Relaxed surfaces of CuLiSc2P4Rb4 (P-42m)

Miller indices refer to the conventional cell with roughly a = 6.2 Å, c = 7.8 Å. A slab's termination, or an adsorbate's site, needn't be the most stable one. Unless it was free, the lattice is the bulk crystal's, which may come from another functional.

A (001) slab (2 Cu, 2 Li, 8 P, 8 Rb and 4 Sc atoms), relaxed in r2SCAN+rVV10:
24
Lattice="6.2079 0 0 0 6.2079 0 0 0 29.4657" pbc="T T F"
Rb 1.556 1.556 7.915
Rb 4.652 4.652 7.915
P 4.718 1.489 9.451
P 1.489 4.718 9.451
Cu 0 0 10.783
Sc 3.104 0 10.787
Sc 0 3.104 10.787
Li 3.104 3.104 10.788
P 1.494 1.494 12.131
P 4.713 4.713 12.131
Rb 4.654 1.554 13.635
Rb 1.554 4.654 13.635
Rb 1.554 1.554 15.831
Rb 4.654 4.654 15.831
P 4.713 1.494 17.334
P 1.494 4.713 17.334
Cu 0 0 18.683
Sc 3.104 0 18.679
Sc 0 3.104 18.679
Li 3.104 3.104 18.678
P 1.489 1.489 20.015
P 4.718 4.718 20.015
Rb 4.652 1.556 21.551
Rb 1.556 4.652 21.551

A (001) slab (3 Cu, 3 Li, 12 P, 12 Rb and 6 Sc atoms), relaxed in r2SCAN+rVV10 with the first 12 atoms held:
36
Lattice="6.2079 0 0 0 6.2079 0 0 0 37.3429" pbc="T T F"
Rb 1.555 1.555 15.827
Rb 4.653 4.653 15.827
P 4.714 1.494 17.33
P 1.494 4.714 17.33
Cu 0 0 18.671
Sc 3.104 0 18.671
Sc 0 3.104 18.671
Li 3.104 3.104 18.671
P 1.494 1.494 20.013
P 4.714 4.714 20.013
Rb 4.653 1.555 21.516
Rb 1.555 4.653 21.516
Rb 1.556 1.556 7.915
Rb 4.652 4.652 7.915
P 4.718 1.489 9.451
P 1.489 4.718 9.451
Cu 0 0 10.783
Sc 3.104 0 10.787
Sc 0 3.104 10.787
Li 3.104 3.104 10.788
P 1.494 1.494 12.131
P 4.713 4.713 12.131
Rb 4.654 1.554 13.635
Rb 1.554 4.654 13.635
Rb 1.554 1.554 23.708
Rb 4.654 4.654 23.708
P 4.713 1.494 25.212
P 1.494 4.713 25.212
Cu 0 0 26.56
Sc 3.104 0 26.556
Sc 0 3.104 26.556
Li 3.104 3.104 26.555
P 1.489 1.489 27.892
P 4.718 4.718 27.892
Rb 4.652 1.556 29.428
Rb 1.556 4.652 29.428
